Relaxed surfaces of CaSnTe2 (R-3m)

Miller indices refer to the conventional cell with roughly a = 4.5 Å, c = 22.1 Å. A slab's termination, or an adsorbate's site, needn't be the most stable one. Unless it was free, the lattice is the bulk crystal's, which may come from another functional.

A (10-14) slab (5 Ca, 5 Sn and 10 Te atoms), relaxed in r2SCAN+rVV10:
20
Lattice="4.4909 0 0 0 9.0469 0 0 0 27.7786" pbc="T T F"
Te 0 0.013 7.489
Te 0 4.62 7.523
Sn 2.245 2.251 7.644
Ca 2.245 6.84 7.654
Ca 0 0.014 10.647
Te 2.245 2.266 10.618
Sn 0 4.602 10.558
Te 2.245 6.799 10.735
Te 0 9.039 13.826
Ca 2.245 2.229 13.889
Sn 2.245 6.753 13.889
Te 0 4.467 13.952
Te 2.245 6.706 17.044
Ca 0 4.445 17.132
Te 2.245 2.192 17.161
Sn 0 8.903 17.221
Sn 2.245 2.208 20.135
Ca 2.245 6.665 20.124
Te 0 4.445 20.289
Te 0 8.886 20.255

A (10-17) slab (12 Ca, 12 Sn and 24 Te atoms), relaxed in r2SCAN+rVV10:
48
Lattice="8.9818 0 0 -2.2454 11.7179 0 0 0 29.7829" pbc="T T F"
Sn -0.016 6.657 7.785
Te 2.193 4.83 8.135
Te 6.799 4.774 8.129
Ca 0.03 2.744 8.874
Ca 4.47 2.789 8.862
Te 2.28 0.581 9.339
Te 6.715 0.572 9.376
Sn 6.624 10.108 10.112
Sn 2.332 10.159 10.098
Te -0.012 7.847 10.559
Te 4.499 7.939 10.585
Ca 2.277 5.745 11.147
Ca 6.703 5.73 11.134
Te 4.495 3.541 11.835
Te -0.003 3.548 11.863
Sn 2.243 1.382 12.267
Sn 6.745 1.422 12.359
Te 2.231 10.834 13.009
Te 6.752 10.838 13.001
Ca 4.493 8.654 13.61
Ca 0 8.639 13.657
Te 2.244 6.522 14.239
Te 6.738 6.522 14.244
Sn 4.47 4.347 14.907
Sn 0.021 4.359 14.876
Te 2.247 2.184 15.544
Te 6.734 2.184 15.539
Ca 4.491 0.067 16.126
Ca -0.003 0.052 16.173
Te 0.015 9.59 16.774
Te 4.475 9.586 16.782
Sn 6.728 7.284 17.424
Sn 2.248 7.324 17.516
Te -0.004 5.165 17.947
Te 4.494 5.158 17.919
Ca 2.214 2.961 18.636
Ca 6.769 2.976 18.649
Te -0.008 0.767 19.198
Te 4.502 0.859 19.224
Sn -0.086 10.265 19.685
Sn 4.603 10.315 19.671
Te 2.211 8.124 20.444
Te 6.757 8.134 20.407
Ca 0.02 5.917 20.921
Ca 4.461 5.962 20.909
Te 2.298 3.876 21.648
Te 6.673 3.932 21.654
Sn 4.507 2.049 21.998

A (0001) slab (4 Ca, 4 Sn and 8 Te atoms), relaxed in r2SCAN+rVV10:
16
Lattice="4.4909 0 0 0 7.7784 0 0 0 29.8464" pbc="T T F"
Sn 0 0.188 7.933
Te 2.245 6.512 9.316
Te 0 2.601 9.39
Ca 2.245 1.331 11.175
Ca 0 5.154 11.247
Te 2.245 3.91 13.064
Te 0 7.754 13.054
Sn 2.245 6.489 14.872
Sn 0 2.586 14.975
Te 2.245 1.32 16.792
Te 0 5.165 16.782
Ca 2.245 3.921 18.599
Ca 0 7.744 18.671
Te 0 2.563 20.531
Te 2.245 6.473 20.456
Sn 2.245 1.108 21.913

A (10-11) slab (8 Ca, 8 Sn and 16 Te atoms), relaxed in r2SCAN+rVV10:
32
Lattice="7.8535 0 0 2.568 8.6068 0 0 0 30.3443" pbc="T T F"
Sn 5.608 5.385 7.79
Te 6.603 2.75 8.481
Te 7.929 6.961 8.504
Ca 7.847 0.056 9.522
Ca 9.095 4.271 9.567
Te 3.932 5.878 10.246
Te 2.615 1.551 10.33
Sn 5.248 3.03 11.256
Sn 6.587 7.487 11.25
Te 6.55 0.381 12.286
Te 7.838 4.704 12.344
Ca 1.346 1.958 13.231
Ca 2.604 6.239 13.295
Te 3.89 3.535 14.247
Te 5.159 7.825 14.224
Sn 6.511 5.086 15.125
Sn 5.194 0.795 15.22
Te 7.816 2.346 16.097
Te 9.114 6.662 16.121
Ca 3.816 8.249 17.049
Ca 2.506 3.923 17.113
Te 3.867 1.177 18.001
Te 5.155 5.499 18.058
Sn 6.457 2.85 19.089
Sn 7.687 7 19.094
Te 9.09 4.33 20.015
Te 7.774 0.003 20.098
Ca 2.611 1.61 20.778
Ca 3.859 5.825 20.822
Te 6.344 7.526 21.84
Te 5.103 3.13 21.863
Sn 6.098 0.495 22.554
